Relaxed structures from a DFT study of an O vacancy near the interface of amorphous Al2O3 on amorphous In3GaZn2O8

They can include metastable forms and reference structures, such as a clean host or a free molecule. Learned potentials proposed many of the starting structures, and made any amorphous part.

A periodic cell (Al52Ga10In30O157Zn20, charge +2), relaxed in r2SCAN:
269
Lattice="11 0 0 0 11 0 0 0 26.1985" pbc="T T T"
In 8.307 3.417 0.336
O 7.54 9.413 0.306
O 0.359 10.095 0.259
In 2.561 3.817 0.599
O 5.599 7.116 0.659
Zn 6.809 0.151 0.796
Zn 3.509 0.378 0.76
O 9.2 5.157 0.914
Ga 5.771 5.222 1.05
In 9.432 9.17 1.09
O 5.946 3.142 1.191
In 0.056 6.065 1.162
In 3.529 7.477 1.171
O 1.359 7.74 1.243
O 3.89 5.23 1.457
Zn 0.071 2.594 1.641
O 9.219 2.302 1.825
O 3.267 9.731 1.796
O 3.263 2.113 1.873
Zn 1.329 9.713 2.037
O 0.967 4.271 2.259
O 9.586 7.431 2.357
O 5.884 0.055 2.517
O 0.822 0.839 2.612
Zn 8.541 5.657 2.653
O 8.933 10.482 2.697
O 6.613 5.626 2.758
In 5.313 2.091 2.857
O 4.093 7.334 3.227
Ga 2.331 1.603 3.417
Zn 4.16 5.17 3.418
Ga 10.368 0.146 3.647
Zn 8.909 2.793 3.638
In 4.381 9.595 3.583
O 0.267 9.475 3.808
O 7.187 1.993 3.959
O 9.517 4.596 4.069
Ga 10.172 7.866 4.05
O 3.647 0.561 4.229
In 7.333 10.741 4.207
O 4.736 3.523 4.287
O 0.675 6.858 4.294
In 0.682 4.721 4.383
In 6.476 6.91 4.485
O 6.158 9.022 4.531
Zn 2.609 7.202 4.553
O 1.718 2.767 4.712
O 10.096 1.55 4.809
O 2.745 5.321 4.831
O 8.664 7.324 5.052
O 3.239 8.85 5.367
Zn 1.359 9.337 5.465
O 6.904 4.953 5.635
O 8.991 10.139 5.583
In 6.336 2.803 5.722
Zn 0.854 1.714 6.139
In 3.217 3.792 6.069
In 8.958 5.077 6.097
Zn 3.554 0.546 6.216
O 6.79 0.675 6.163
O 5.229 6.832 6.171
O 0.06 4.959 6.545
O 1.664 10.949 6.473
In 8.955 1.024 6.582
O 4.462 2.256 6.694
O 8.296 3.071 6.844
O 0.23 8.603 6.904
In 4.67 8.537 7.027
In 8.749 8.579 6.956
Zn 5.875 5.399 7.256
O 1.947 2.798 7.485
Zn 0.134 6.684 7.49
O 9.109 6.61 7.647
O 10.756 1.121 7.729
O 4.344 10.489 7.669
Ga 0.518 10.282 7.933
O 6.845 8.859 8.011
O 4.176 4.718 8.067
In 6.312 0.073 8.164
O 8.234 0.794 8.569
In 3.736 2.701 8.816
In 0.308 3.043 8.832
O 9.796 9.605 8.848
In 7.75 2.924 8.922
O 6.852 4.926 8.925
O 5.848 1.992 8.974
O 3.96 8.089 9.019
Zn 8.629 5.731 9.297
O 0.48 7.076 9.536
O 1.531 10.058 9.488
O 9.517 3.979 9.603
Zn 2.324 7.383 9.619
In 3.703 10.11 9.779
O 1.918 3.631 10.003
In 4.939 5.212 10.016
Ga 10.234 8.314 10.117
O 3.319 1.151 10.191
In 6.721 8.425 10.168
In 9.278 0.24 10.284
O 5.87 10.332 10.258
O 8.611 7.359 10.431
O 10.768 1.673 10.492
Zn 1.39 0.661 10.64
O 4.65 3.355 10.846
O 7.969 1.827 11.003
Zn 6.041 1.881 10.957
O 3.173 6.247 11.033
O 6.007 6.629 11.065
O 10.054 9.573 11.534
In 1.792 4.798 11.656
In 9.453 3.067 11.823
Ga 3.479 2.21 11.917
O 3.6 9.461 11.886
Zn 7.983 6.393 12.124
In 4.475 7.489 12.278
O 2.082 1.006 12.425
O 10.969 4.364 12.494
O 7.987 4.536 12.472
O 6.247 8.695 12.535
Zn 5.384 10.411 12.631
O 5.08 1.341 12.661
O 2.909 3.645 12.951
O 10.005 1.469 13.257
Ga 9.964 8.917 13.286
O 8.637 7.623 13.448
In 2.381 9.43 13.602
Ga 0.797 1.309 13.677
O 0.616 8.145 13.655
O 3.394 7.54 13.966
O 5.659 3.917 14.097
Ga 5.848 2.078 14.229
Al 7.522 4.221 14.172
Al 0.067 4.22 14.261
O 7.656 2.416 14.41
Zn 3.796 4.407 14.424
In 7.105 8.624 14.522
O 6.235 10.557 14.552
O 1.124 10.769 14.604
O 1.249 5.407 14.734
O 0.862 2.752 14.778
O 9.376 9.906 14.768
O 9.436 4.531 14.862
Al 0.77 7.063 15.063
In 9.091 1.087 15.188
O 7.245 5.673 15.278
O 3.111 9.448 15.634
O 3.992 5.793 15.83
O 10.154 7.225 15.83
Al 3.651 7.685 15.84
O 5.153 1.605 15.904
Al 8.933 5.909 15.894
O 5.611 7.7 15.855
Al 6.044 0.078 16.23
O 2.923 3.532 16.265
Al 5.728 5.854 16.323
Al 9.717 8.943 16.285
Al 1.792 10.454 16.278
O 1.935 7.12 16.353
Al 2.204 5.247 16.501
Al 1.161 2.595 16.568
O 8.02 8.517 16.572
O 7.729 0.401 16.728
O 10.296 2.002 16.715
O 2.02 1.088 16.847
O 0.239 9.664 16.94
Al 4.44 2.893 16.965
O 0.495 4.25 17.088
O 5.673 4.182 17.163
O 5.452 9.858 17.349
Al 9.708 3.517 17.463
O 8.817 5.091 17.453
Al 6.488 8.277 17.452
O 7.954 2.838 17.854
O 6.588 6.41 17.904
O 3.922 7.753 17.852
Al 7.2 4.43 18.076
O 2.552 10.198 18.186
Al 7.851 1.17 18.326
O 2.454 5.306 18.301
O 4.144 2.01 18.44
Al 4.08 9.403 18.357
Al 2.481 1.081 18.692
O 1.35 2.529 18.739
Al 0.785 9.562 18.672
Al 2.688 6.942 18.843
Al 1.076 4.362 19.018
O 6.415 0.564 19.188
O 10.095 3.441 19.247
O 1.296 7.956 19.174
O 6.778 8.549 19.218
O 9.272 0.818 19.345
O 10.114 9.051 19.295
O 0.759 0.169 19.541
Al 10.822 1.809 19.528
O 10.987 5.697 19.506
Al 7.166 6.808 19.647
O 7.432 4.736 19.839
Al 5.014 1.528 19.941
Al 10.628 7.401 19.929
Al 9.37 5.01 20.01
O 8.872 6.786 20.025
O 4.493 9.365 20.151
Al 6.341 9.975 20.31
Al 9.424 10.308 20.276
O 3.304 0.854 20.384
O 3.408 6.757 20.465
O 1.865 4.249 20.808
O 5.843 2.836 20.933
O 5.899 6.399 20.853
O 7.927 10.178 21.106
O 0.414 1.87 21.252
Al 6.073 4.649 21.285
Al 4.77 7.752 21.265
Al 0.911 0.157 21.438
O 5.508 0.36 21.42
Al 3.75 10.476 21.494
Al 2.916 5.473 21.558
O 2.044 9.803 21.572
O 9.706 4.656 21.722
O 0.087 7.416 21.655
O 10.372 10.38 21.745
Al 1.389 3.06 22.021
O 6.114 8.763 21.975
O 4.33 4.575 22.191
Al 6.388 1.704 22.252
Al 1.667 8.114 22.392
Al 0.099 5.726 22.54
O 3.591 8.202 22.593
O 8.084 2.118 22.679
O 1.878 6.265 22.737
Al 7.533 9.475 22.673
O 7.118 4.756 22.814
Al 8.677 3.846 22.901
O 2.76 2.368 22.967
O 0.647 4.004 23.249
O 3.914 10.859 23.333
Al 10.456 9.973 23.445
O 0.94 0.402 23.456
Al 4.104 3.394 23.502
O 8.981 8.841 23.497
O 5.543 2.347 23.694
O 7.009 10.948 23.663
Al 2.584 0.842 23.876
O 0.748 8.783 23.897
O 10.094 5.9 23.989
Al 8.331 1.206 24.234
Al 6.548 5.678 24.243
O 5.002 6.371 24.154
Al 4.114 7.829 24.224
Al 5.345 10.721 24.372
O 9.258 3.407 24.542
Al 9.296 7.342 24.465
O 9.766 0.245 24.611
O 7.58 7.03 24.844
O 5.362 9.021 24.841
Al 10.966 3.986 24.851
O 3.985 3.39 25.288
Al 0.44 0.683 25.381
O 2.82 8.027 25.407
O 2.263 0.716 25.566
Al 5.644 2.575 25.613
O 6.569 4.51 25.586
O 7.413 1.701 25.683
Al 1.044 8.447 25.662
Al 6.553 8.132 25.819
O 5.13 0.711 25.853
O 0.311 2.42 25.864
O 1.067 4.977 25.852
O 10.278 7.785 25.878

A periodic cell (Al52Ga10In30O157Zn20), relaxed in r2SCAN:
269
Lattice="11 0 0 0 11 0 0 0 26.1985" pbc="T T T"
O 0.343 10.075 0.221
O 7.568 9.479 0.263
In 8.246 3.517 0.421
O 5.546 7.179 0.627
In 2.574 3.746 0.674
Zn 3.609 0.324 0.766
Zn 6.95 0.253 0.778
O 9.232 5.191 0.998
Ga 5.751 5.291 1.054
In 3.467 7.464 1.109
In 9.42 9.104 1.117
O 5.997 3.193 1.154
O 1.318 7.748 1.159
O 3.878 5.225 1.434
In 0.101 6.031 1.408
O 9.188 2.218 1.703
Zn 0.067 2.324 1.663
O 3.287 9.676 1.749
O 3.326 2.01 1.914
Zn 1.344 9.711 2.01
O 1.046 3.925 2.246
O 5.91 0.102 2.414
O 9.503 7.476 2.436
O 0.885 0.72 2.639
O 8.94 10.492 2.635
Zn 8.503 5.708 2.731
In 5.372 2.101 2.794
O 6.56 5.653 2.757
O 3.937 7.287 3.169
Zn 4.202 5.216 3.438
Ga 2.392 1.482 3.47
Zn 8.929 2.702 3.536
O 0.639 6.481 3.583
In 4.317 9.426 3.576
Ga 10.362 10.987 3.7
O 0.337 9.374 3.753
O 7.21 1.95 3.944
O 9.491 4.489 4.009
In 7.325 10.678 4.129
O 4.783 3.531 4.198
Ga 10.297 7.697 4.155
O 6.203 8.914 4.204
O 3.643 0.352 4.273
In 0.715 4.431 4.284
Zn 2.342 7.111 4.329
O 10.119 1.523 4.648
In 6.538 6.896 4.601
O 1.855 2.594 4.835
O 2.731 5.274 4.816
O 8.656 7.141 5.051
O 2.963 8.697 5.286
O 9.015 10.161 5.525
In 6.353 2.903 5.604
Zn 1.216 9.434 5.609
O 6.974 5.002 5.666
Zn 4.428 0.436 6.039
O 6.491 0.457 6.005
O 10.996 7.961 5.997
In 9.075 4.959 6.088
In 3.2 3.866 6.192
O 5.228 6.864 6.24
O 0.207 4.837 6.272
Zn 1.075 1.722 6.388
In 9.131 1.054 6.476
O 4.568 2.311 6.583
O 8.113 2.945 6.767
In 9.049 8.373 6.878
O 1.011 10.811 6.876
In 3.887 8.093 7.13
Zn 0.567 6.479 7.245
Zn 5.976 5.446 7.309
O 10.551 2.188 7.425
O 4.409 10.174 7.543
O 2.161 2.769 7.727
O 9.468 6.354 7.722
O 7.287 8.699 7.917
O 4.266 4.631 8.008
In 6.524 10.695 7.996
O 8.428 0.572 8.433
Ga 0.623 10.292 8.56
In 4.032 2.452 8.669
O 10.111 9.204 8.822
O 5.992 1.66 8.927
In 7.789 2.757 8.86
O 6.893 4.811 8.939
In 0.428 2.921 9.08
O 4.563 7.879 9.172
Zn 8.734 5.519 9.298
Zn 1.993 7.29 9.357
O 1.889 9.465 9.641
In 4.024 9.925 9.721
O 0.185 0.715 9.808
O 9.475 3.717 9.803
In 6.632 8.06 9.809
O 3.423 0.909 9.964
In 4.751 5.244 9.97
O 6.147 10.111 10.159
In 9.197 0.064 10.296
Ga 10.118 8.059 10.315
O 1.752 3.718 10.411
O 8.495 7.152 10.427
O 0.43 6.857 10.571
O 4.575 3.259 10.662
Zn 1.816 0.219 10.833
Zn 5.881 1.544 10.883
O 3.074 6.363 10.86
O 7.956 1.633 10.956
O 5.955 6.461 11.161
O 9.832 9.492 11.55
Ga 2.987 2.874 11.579
In 1.355 5.363 11.817
O 3.623 9.573 11.939
In 9.094 3.03 11.964
Zn 7.751 6.441 12.168
In 4.361 7.476 12.165
O 2.079 1.409 12.286
O 10.804 3.988 12.446
O 5.281 1.216 12.668
O 7.875 4.592 12.652
O 6.109 8.541 12.715
O 2.906 4.226 12.815
Zn 5.449 10.326 12.755
O 10.013 1.361 13.215
Ga 9.874 8.952 13.324
O 8.625 7.586 13.521
Ga 0.818 1.458 13.592
In 2.429 9.425 13.643
O 0.581 8.382 13.743
O 0.851 5.69 14.001
O 3.383 7.515 13.966
Ga 5.884 2.003 14.194
Al 10.931 4.239 14.17
O 5.641 3.849 14.28
Al 7.458 4.221 14.32
O 7.707 2.409 14.393
Zn 3.836 4.518 14.372
O 1.335 10.97 14.541
In 7.042 8.52 14.58
O 0.918 2.892 14.726
O 6.329 10.499 14.657
O 9.402 9.946 14.83
Al 0.708 7.097 14.959
O 9.415 4.493 15.064
In 9.136 1.076 15.186
O 7.235 5.7 15.381
O 3.042 9.382 15.704
Al 3.615 7.637 15.833
O 5.24 1.58 15.933
O 4.023 5.778 15.907
O 10.17 7.269 15.868
Al 8.929 5.989 15.963
O 5.581 7.693 15.953
O 1.897 6.895 16.209
Al 6.134 0.073 16.296
O 2.987 3.538 16.277
Al 9.732 8.979 16.319
Al 1.809 10.536 16.254
Al 5.731 5.872 16.424
Al 1.213 2.656 16.496
O 8.041 8.482 16.613
O 10.367 2.076 16.662
Al 2.346 5.204 16.693
O 7.821 0.411 16.78
O 2.039 1.153 16.866
Al 4.521 2.882 16.949
O 0.269 9.739 16.925
O 0.621 4.337 17.008
O 5.705 4.199 17.243
Al 9.759 3.608 17.363
O 5.472 9.861 17.392
O 8.864 5.191 17.546
Al 6.51 8.294 17.497
O 8.02 2.907 17.802
O 3.826 7.766 17.863
O 6.59 6.435 17.977
Al 7.243 4.473 18.123
O 2.571 10.277 18.205
Al 7.899 1.252 18.333
Al 4.063 9.419 18.347
O 4.183 2.051 18.448
O 2.518 5.323 18.446
Al 2.521 1.154 18.707
Al 0.813 9.649 18.666
O 1.408 2.603 18.786
Al 2.679 6.984 18.952
Al 1.08 4.398 19.091
O 6.449 0.642 19.153
O 10.179 3.523 19.165
O 1.301 8.03 19.158
O 6.8 8.582 19.248
O 10.124 9.128 19.265
O 9.308 0.916 19.358
O 0.015 5.788 19.441
Al 10.864 1.883 19.531
O 0.77 0.24 19.551
Al 7.184 6.85 19.7
O 7.476 4.775 19.873
Al 9.408 5.072 19.947
Al 10.636 7.474 19.91
Al 5.053 1.59 19.966
O 8.896 6.847 20.038
O 4.5 9.4 20.137
Al 6.35 10.038 20.288
Al 9.451 10.388 20.262
O 3.319 0.925 20.4
O 3.396 6.817 20.552
O 1.806 4.343 20.903
O 5.899 6.433 20.872
O 5.89 2.876 20.967
O 7.942 10.254 21.069
O 0.415 1.938 21.268
Al 6.108 4.677 21.326
Al 4.791 7.807 21.301
O 5.538 0.411 21.375
Al 0.931 0.223 21.465
O 2.053 9.853 21.542
Al 3.766 10.528 21.477
O 9.818 4.666 21.624
Al 2.911 5.53 21.649
O 0.122 7.466 21.625
O 10.386 10.435 21.735
O 6.134 8.829 21.963
Al 1.34 3.127 22.097
O 4.331 4.61 22.209
Al 6.486 1.715 22.309
Al 1.672 8.187 22.397
Al 0.077 5.788 22.528
O 3.593 8.293 22.594
O 8.148 2.324 22.69
Al 7.522 9.607 22.657
O 7.155 4.887 22.831
O 1.85 6.331 22.81
O 2.736 2.446 23.009
Al 8.801 4.139 22.984
O 0.604 4.07 23.345
O 3.955 10.939 23.289
O 0.995 0.449 23.424
Al 10.413 10.02 23.432
Al 4.113 3.435 23.523
O 8.941 8.922 23.473
O 6.988 0.109 23.555
O 5.559 2.422 23.686
O 9.763 5.91 23.756
Al 2.627 0.887 23.88
O 0.713 8.836 23.866
O 4.96 6.441 24.091
Al 6.513 5.778 24.245
Al 4.108 7.916 24.223
Al 8.546 1.552 24.263
Al 5.382 10.812 24.346
Al 9.203 7.402 24.428
O 9.812 0.34 24.568
O 9.327 3.371 24.605
O 5.355 9.11 24.825
O 7.51 7.133 24.852
Al 0.061 3.841 24.988
O 3.982 3.401 25.308
Al 0.513 0.603 25.37
O 2.781 8.058 25.352
O 2.334 0.615 25.554
O 7.442 1.798 25.643
Al 5.666 2.602 25.593
O 6.566 4.615 25.579
Al 0.988 8.43 25.634
O 5.169 0.775 25.825
O 10.233 7.779 25.802
Al 6.52 8.233 25.846
O 0.439 2.321 25.878
O 1.014 4.958 25.969

A periodic cell (Al52Ga10In30O157Zn20, charge +1, net moment 1 μB), relaxed in r2SCAN:
269
Lattice="11 0 0 0 11 0 0 0 26.1985" pbc="T T T"
O 0.357 10.069 0.24
O 7.573 9.424 0.324
In 8.269 3.429 0.43
Zn 3.557 0.308 0.743
In 2.591 3.699 0.676
O 5.574 7.149 0.672
Zn 6.902 0.186 0.783
O 9.363 5.06 0.966
Ga 5.772 5.245 1.043
In 3.488 7.44 1.098
O 5.99 3.112 1.181
O 1.346 7.732 1.171
In 9.448 9.079 1.153
In 0.194 5.981 1.411
O 3.906 5.186 1.451
O 9.2 2.146 1.744
Zn 0.083 2.265 1.672
O 3.3 9.665 1.741
O 3.345 1.969 1.934
Zn 1.352 9.694 2.034
O 1.099 3.848 2.276
O 9.604 7.395 2.424
O 5.97 10.956 2.508
O 0.896 0.672 2.72
O 6.719 5.584 2.679
Zn 8.663 5.593 2.681
In 5.372 2.02 2.835
O 9.019 10.383 2.77
O 4.051 7.281 3.144
Zn 4.198 5.174 3.429
Ga 2.405 1.458 3.491
In 4.422 9.453 3.498
Zn 9.019 2.6 3.583
O 0.75 6.418 3.621
O 0.445 9.305 3.819
O 7.243 1.89 3.906
Ga 10.427 10.894 3.877
O 9.624 4.415 4.045
Ga 10.417 7.649 4.136
O 3.796 0.418 4.231
O 4.842 3.52 4.241
In 7.418 10.652 4.226
In 0.801 4.368 4.331
In 6.67 6.784 4.423
Zn 2.495 7.11 4.385
O 6.151 8.924 4.615
O 10.149 1.478 4.772
O 2.735 5.237 4.821
O 1.906 2.535 4.901
O 8.725 7.13 4.996
O 3.198 8.71 5.295
In 6.558 2.783 5.647
O 7.095 4.856 5.592
O 9.134 10.134 5.575
Zn 1.438 9.303 5.71
O 5.235 6.549 5.905
Zn 4.627 0.478 5.952
O 0.115 7.859 6.004
O 6.761 0.539 6.134
In 3.434 3.799 6.062
In 9.111 4.889 6.072
Zn 1.221 1.647 6.542
O 0.221 4.619 6.504
O 4.752 2.269 6.621
In 9.359 0.961 6.693
In 4.941 8.372 6.66
In 9.066 8.373 6.825
O 0.854 10.754 6.769
O 8.344 2.908 6.851
Zn 6.04 5.333 7.187
Zn 0.404 6.424 7.259
O 4.682 10.266 7.435
O 9.375 6.353 7.621
O 2.307 2.885 7.655
O 7.17 8.739 7.74
O 10.781 1.934 7.841
O 4.35 4.594 7.915
In 6.664 10.863 8.205
Ga 0.651 10.122 8.484
In 0.552 3.65 8.619
O 2.092 8.959 8.647
O 8.6 0.55 8.709
In 4.117 2.428 8.666
O 10.152 8.998 8.661
O 4.736 7.648 8.763
In 7.946 2.839 8.91
O 6.905 4.893 8.909
O 6.107 1.782 9.057
Zn 8.68 5.679 9.271
Zn 1.854 7.225 9.356
In 3.895 9.694 9.361
O 3.429 0.708 9.613
O 9.636 4.019 9.711
In 6.622 8.02 9.688
In 4.756 5.431 9.774
O 0.501 0.048 10.055
O 5.92 9.954 10.136
Ga 10.004 8.248 10.344
O 1.59 3.937 10.424
O 8.439 7.231 10.447
O 4.496 3.415 10.602
In 9.564 0.495 10.68
O 3.071 6.487 10.726
O 0.381 7.103 10.666
O 8.043 2.056 10.949
Zn 2.145 0.344 10.952
Zn 6.026 2.087 11.04
O 5.893 6.556 11.17
Ga 2.918 3.215 11.558
O 9.647 9.564 11.636
O 3.273 9.627 11.681
In 9.321 3.465 11.825
In 1.347 5.607 11.789
Zn 5.296 10.409 12.062
Zn 7.649 6.505 12.221
In 4.284 7.468 12.194
O 2.321 1.66 12.326
O 10.301 1.592 12.4
O 5.389 1.205 12.576
O 7.814 4.652 12.659
O 10.749 4.657 12.691
O 2.895 4.555 12.803
O 5.791 8.749 12.808
Ga 0.846 1.499 13.414
Ga 9.769 8.924 13.372
In 2.28 9.369 13.547
O 8.385 7.71 13.566
O 0.444 8.194 13.757
O 3.206 7.513 13.916
O 5.621 3.636 14.216
Ga 5.957 1.732 14.253
Al 7.391 4.153 14.313
O 7.786 2.349 14.398
Al 10.912 4.328 14.4
Zn 3.861 4.395 14.407
O 1.185 10.957 14.369
In 6.846 8.772 14.576
O 0.65 2.767 14.708
O 1.113 5.488 14.842
O 9.383 10.026 14.849
O 6.455 10.814 14.805
O 9.312 4.529 15.107
Al 0.646 7.137 15.184
In 8.992 1.045 15.433
O 7.092 5.629 15.388
O 2.989 9.468 15.579
O 3.906 5.825 15.829
Al 3.548 7.716 15.832
O 10.03 7.289 15.927
O 5.485 7.739 15.908
Al 8.764 6.002 15.996
O 5.209 1.633 16.052
Al 1.712 10.551 16.144
O 2.861 3.542 16.198
Al 5.602 5.9 16.417
O 1.867 7.173 16.416
Al 9.609 9.014 16.362
Al 6.1 0.171 16.504
Al 1.098 2.627 16.519
Al 2.148 5.275 16.485
O 7.903 8.553 16.576
O 1.953 1.133 16.808
O 10.261 2.042 16.762
O 0.202 9.752 16.879
O 7.804 0.357 17.012
Al 4.385 2.922 16.976
O 0.448 4.269 17.055
O 5.558 4.249 17.272
Al 9.662 3.618 17.423
O 5.381 9.873 17.412
Al 6.397 8.305 17.501
O 8.755 5.198 17.576
O 7.902 2.916 17.834
O 3.852 7.787 17.876
O 6.511 6.465 17.955
Al 7.123 4.495 18.126
O 2.511 10.277 18.188
O 2.406 5.321 18.29
Al 3.995 9.431 18.395
Al 7.828 1.304 18.492
O 4.057 2.077 18.477
Al 0.762 9.644 18.629
Al 2.431 1.128 18.702
O 1.319 2.576 18.749
Al 2.608 6.966 18.841
Al 1.024 4.397 19.027
O 6.33 0.659 19.18
O 10.079 3.51 19.212
O 1.249 8.035 19.153
O 10.06 9.127 19.221
O 6.727 8.592 19.252
O 10.955 5.777 19.437
O 0.708 0.224 19.543
O 9.241 0.942 19.47
Al 10.803 1.887 19.565
Al 7.126 6.862 19.697
O 7.392 4.791 19.877
Al 10.593 7.469 19.901
Al 4.943 1.606 19.992
Al 9.343 5.077 19.958
O 8.84 6.854 20.034
O 4.439 9.406 20.164
Al 6.286 10.029 20.321
Al 9.411 10.365 20.274
O 3.237 0.908 20.421
O 3.342 6.791 20.467
O 1.788 4.308 20.848
O 5.852 6.441 20.884
O 5.828 2.876 20.976
O 7.895 10.233 21.074
O 0.398 1.917 21.279
Al 6.058 4.685 21.332
Al 4.723 7.797 21.261
O 5.472 0.414 21.406
Al 0.901 0.199 21.465
Al 3.718 10.523 21.502
O 9.751 4.673 21.64
Al 2.87 5.518 21.586
O 0.066 7.46 21.622
O 2.022 9.826 21.563
O 10.359 10.399 21.739
O 6.072 8.829 21.964
Al 1.334 3.119 22.08
O 4.292 4.621 22.21
Al 6.431 1.712 22.304
Al 1.633 8.152 22.387
Al 0.034 5.768 22.527
O 3.559 8.213 22.592
O 8.106 2.277 22.678
Al 7.486 9.567 22.66
O 7.121 4.852 22.842
O 1.809 6.297 22.764
O 2.73 2.442 23.009
Al 8.754 4.064 22.973
O 0.575 4.041 23.331
O 3.915 10.898 23.322
O 0.971 0.433 23.433
Al 10.384 9.973 23.432
Al 4.098 3.443 23.534
O 8.907 8.881 23.476
O 6.972 0.073 23.575
O 5.537 2.404 23.703
O 9.793 5.886 23.814
Al 2.601 0.889 23.88
O 0.694 8.806 23.872
Al 8.493 1.473 24.246
O 4.95 6.379 24.182
Al 4.103 7.864 24.217
Al 6.516 5.732 24.274
Al 5.36 10.764 24.351
Al 9.207 7.376 24.452
O 9.781 0.289 24.567
O 9.29 3.328 24.59
O 5.362 9.059 24.828
O 7.516 7.085 24.878
Al 0.025 3.843 24.983
O 3.989 3.374 25.325
Al 0.476 0.597 25.355
O 2.783 8.044 25.354
O 2.301 0.662 25.559
Al 5.659 2.556 25.61
O 6.591 4.561 25.612
Al 0.989 8.42 25.64
O 7.428 1.736 25.659
O 5.162 0.716 25.85
O 10.234 7.779 25.823
O 0.368 2.306 25.886
Al 6.529 8.191 25.858
O 1.062 4.913 25.964
